Relaxed structures: P-3m1 TiTe2(0001) on Pnma Ca2SiO4(100)

8 cells of TiTe2(0001) on 3 of Ca2SiO4(100), with [1-100] along [010]; the film is strained by +3.0% and +0.6% in the plane and −1.8% along its normal. The learned potential PET-MAD placed the film on the substrate, for up to three pairs of terminations. DFT then relaxed up to 6 Å on each side of the interface, with the rest of the substrate held and the rest of the film rigid, and the same atoms of each slab alone.

The interface (48 Ca, 96 O, 24 Si, 32 Te and 16 Ti atoms), relaxed in r2SCAN+rVV10:
216
Lattice="0 6.7451 0 -15.2169 0 0 0 0 48" pbc="T T F"
Ca -12.927 5.062 7.224
Ca -7.854 5.062 7.224
Ca -2.782 5.062 7.224
O -13.689 0.314 7.581
O -8.616 0.314 7.581
O -3.544 0.314 7.581
O -13.685 3.062 7.583
O -8.613 3.062 7.583
O -3.54 3.062 7.583
Si -13.109 1.687 8.28
Si -8.037 1.687 8.28
Si -2.964 1.687 8.28
O -11.512 1.685 8.481
O -6.439 1.685 8.481
O -1.367 1.685 8.481
O -11.624 5.06 8.916
O -6.552 5.06 8.916
O -1.479 5.06 8.916
Ca -10.2 3.319 9.35
Ca -5.128 3.319 9.35
Ca -0.056 3.319 9.35
Ca -10.201 0.055 9.352
Ca -5.129 0.055 9.352
Ca -0.057 0.055 9.352
O -13.809 1.686 9.795
O -8.737 1.686 9.795
O -3.665 1.686 9.795
O -13.942 5.059 10.31
O -8.87 5.059 10.31
O -3.797 5.059 10.31
Si -12.326 5.059 10.438
Si -7.254 5.059 10.438
Si -2.182 5.059 10.438
O -11.675 3.753 11.172
O -6.603 3.753 11.172
O -1.531 3.753 11.172
O -11.676 6.364 11.174
O -6.604 6.364 11.174
O -1.532 6.364 11.174
Ca -12.646 1.687 11.743
Ca -7.573 1.687 11.743
Ca -2.501 1.687 11.743
Ca -15.164 5.059 12.441
Ca -10.091 5.059 12.441
Ca -5.019 5.059 12.441
O -14.189 0.372 13.071
O -9.117 0.372 13.071
O -4.044 0.372 13.071
O -14.189 3 13.071
O -9.117 3 13.071
O -4.044 3 13.071
Si -14.851 1.686 13.81
Si -9.779 1.686 13.81
Si -4.707 1.686 13.81
O -11.405 1.686 13.852
O -6.332 1.686 13.852
O -1.26 1.686 13.852
O -11.171 5.059 14.453
O -6.099 5.059 14.453
O -1.026 5.059 14.453
Ca -12.681 0 14.891
Ca -7.609 0 14.891
Ca -2.536 0 14.891
Ca -12.681 3.373 14.891
Ca -7.609 3.373 14.891
Ca -2.536 3.373 14.891
O -14.191 1.686 15.328
O -9.118 1.686 15.328
O -4.046 1.686 15.328
O -13.957 5.059 15.93
O -8.884 5.059 15.93
O -3.812 5.059 15.93
Si -10.511 5.059 15.972
Si -5.438 5.059 15.972
Si -0.366 5.059 15.972
O -11.173 3.745 16.711
O -6.1 3.745 16.711
O -1.028 3.745 16.711
O -11.173 6.373 16.711
O -6.1 6.373 16.711
O -1.028 6.373 16.711
Ca -10.198 1.686 17.341
Ca -5.126 1.686 17.341
Ca -0.053 1.686 17.341
Ca -12.734 5.059 18.027
Ca -7.662 5.059 18.027
Ca -2.59 5.059 18.027
O -13.709 0.372 18.657
O -8.636 0.372 18.657
O -3.564 0.372 18.657
O -13.709 3 18.657
O -8.636 3 18.657
O -3.564 3 18.657
Si -13.047 1.686 19.396
O -11.421 1.686 19.439
Si -7.974 1.686 19.396
O -6.348 1.686 19.439
Si -2.902 1.686 19.396
O -1.276 1.686 19.439
O -11.654 5.059 20.04
O -6.582 5.059 20.04
O -1.51 5.059 20.04
Ca -10.145 0 20.478
Ca -5.072 0 20.478
Ca 0 0 20.478
Ca -10.145 3.373 20.478
Ca -5.072 3.373 20.478
Ca 0 3.373 20.478
O -13.707 1.686 20.915
O -8.635 1.686 20.915
O -3.563 1.686 20.915
O -13.941 5.059 21.517
O -8.869 5.059 21.517
O -3.796 5.059 21.517
Si -12.315 5.059 21.559
Si -7.243 5.059 21.559
Si -2.17 5.059 21.559
O -11.653 3.745 22.298
O -6.581 3.745 22.298
O -1.508 3.745 22.298
O -11.653 6.373 22.298
O -6.581 6.373 22.298
O -1.508 6.373 22.298
Ca -12.627 1.686 22.928
Ca -7.555 1.686 22.928
Ca -2.483 1.686 22.928
Ca -15.186 5.062 23.619
Ca -10.108 5.062 23.612
Ca -5.033 5.063 23.621
O -14.211 0.38 24.197
O -9.138 0.382 24.205
O -4.064 0.381 24.208
O -14.21 2.999 24.188
O -9.138 2.997 24.202
O -4.065 3 24.206
Si -14.857 1.692 24.929
Si -9.792 1.69 24.938
Si -4.708 1.691 24.943
O -11.409 1.69 25.052
O -6.326 1.69 25.097
O -1.256 1.695 25.069
O -11.251 5.069 25.584
O -6.2 5.065 25.578
O -1.115 5.065 25.592
Ca -12.725 3.432 26.009
Ca -7.674 3.432 26.025
Ca -2.583 3.433 26.049
Ca -12.727 6.702 26.029
Ca -7.679 6.695 26.036
Ca -2.578 6.705 26.054
O -14.133 1.698 26.436
O -9.099 1.693 26.46
O -3.998 1.694 26.457
O -14.021 5.06 26.905
O -8.962 5.056 26.932
O -3.903 5.069 26.92
Si -10.561 5.068 27.1
Si -5.505 5.071 27.094
Si -0.403 5.073 27.101
O -11.157 3.7 27.802
O -6.104 3.714 27.805
O -0.988 3.708 27.815
O -11.144 6.431 27.812
O -6.11 6.423 27.802
O -0.969 6.449 27.8
Ca -5.377 1.694 28.084
Ca -10.384 1.694 28.185
Ca -0.179 1.711 28.15
Te -10.585 4.704 30.848
Te -12.535 1.311 30.883
Te -8.596 1.309 30.914
Te -14.439 4.683 30.914
Te -6.72 4.684 30.916
Te -2.96 4.655 30.994
Te -4.803 1.287 31.125
Te -1.142 1.284 31.114
Ti -10.59 2.486 32.52
Ti -12.466 5.788 32.547
Ti -14.376 2.482 32.634
Ti -6.785 2.511 32.646
Ti -8.664 5.776 32.562
Ti -4.87 5.751 32.701
Ti -1.057 5.763 32.701
Ti -2.964 2.512 32.784
Te -10.577 0.231 34.196
Te -14.329 0.209 34.276
Te -6.821 0.216 34.278
Te -12.442 3.589 34.252
Te -8.72 3.585 34.263
Te -2.971 0.191 34.361
Te -4.911 3.575 34.395
Te -1.009 3.576 34.388
Te -12.477 1.359 37.54
Te -8.672 1.359 37.54
Te -4.868 1.359 37.54
Te -1.064 1.359 37.54
Te -14.379 4.732 37.54
Te -10.575 4.732 37.54
Te -6.77 4.732 37.54
Te -2.966 4.732 37.54
Ti -14.382 2.48 39.214
Ti -10.578 2.48 39.214
Ti -6.774 2.48 39.214
Ti -2.969 2.48 39.214
Ti -12.48 5.853 39.214
Ti -8.676 5.853 39.214
Ti -4.872 5.853 39.214
Ti -1.067 5.853 39.214
Te -14.378 0.254 40.893
Te -10.574 0.254 40.893
Te -6.769 0.254 40.893
Te -2.965 0.254 40.893
Te -12.476 3.626 40.893
Te -8.671 3.626 40.893
Te -4.867 3.626 40.893
Te -1.063 3.626 40.893

The strained slab of P-3m1 TiTe2(0001) alone (32 Te and 16 Ti atoms), relaxed in r2SCAN+rVV10:
48
Lattice="0 6.7451 0 -15.2169 0 0 0 0 23.04" pbc="T T F"
Te -12.466 1.318 6.557
Te -8.662 1.318 6.557
Te -4.858 1.318 6.557
Te -1.054 1.318 6.557
Te -14.368 4.69 6.557
Te -10.564 4.69 6.557
Te -6.76 4.69 6.557
Te -2.956 4.69 6.557
Ti -14.368 2.455 8.236
Ti -10.564 2.455 8.236
Ti -6.76 2.455 8.236
Ti -2.955 2.455 8.236
Ti -12.466 5.828 8.236
Ti -8.662 5.828 8.236
Ti -4.858 5.828 8.236
Ti -1.053 5.828 8.236
Te -14.368 0.218 9.896
Te -10.564 0.218 9.896
Te -6.76 0.218 9.896
Te -2.955 0.218 9.896
Te -12.466 3.591 9.896
Te -8.662 3.591 9.896
Te -4.857 3.591 9.896
Te -1.053 3.591 9.896
Te -12.458 1.381 13.055
Te -8.653 1.381 13.055
Te -4.849 1.381 13.055
Te -1.045 1.381 13.055
Te -14.36 4.754 13.055
Te -10.556 4.754 13.055
Te -6.751 4.754 13.055
Te -2.947 4.754 13.055
Ti -14.363 2.502 14.729
Ti -10.559 2.502 14.729
Ti -6.755 2.502 14.729
Ti -2.95 2.502 14.729
Ti -12.461 5.874 14.729
Ti -8.657 5.874 14.729
Ti -4.853 5.874 14.729
Ti -1.048 5.874 14.729
Te -14.359 0.275 16.408
Te -10.555 0.275 16.408
Te -6.75 0.275 16.408
Te -2.946 0.275 16.408
Te -12.457 3.648 16.408
Te -8.652 3.648 16.408
Te -4.848 3.648 16.408
Te -1.044 3.648 16.408
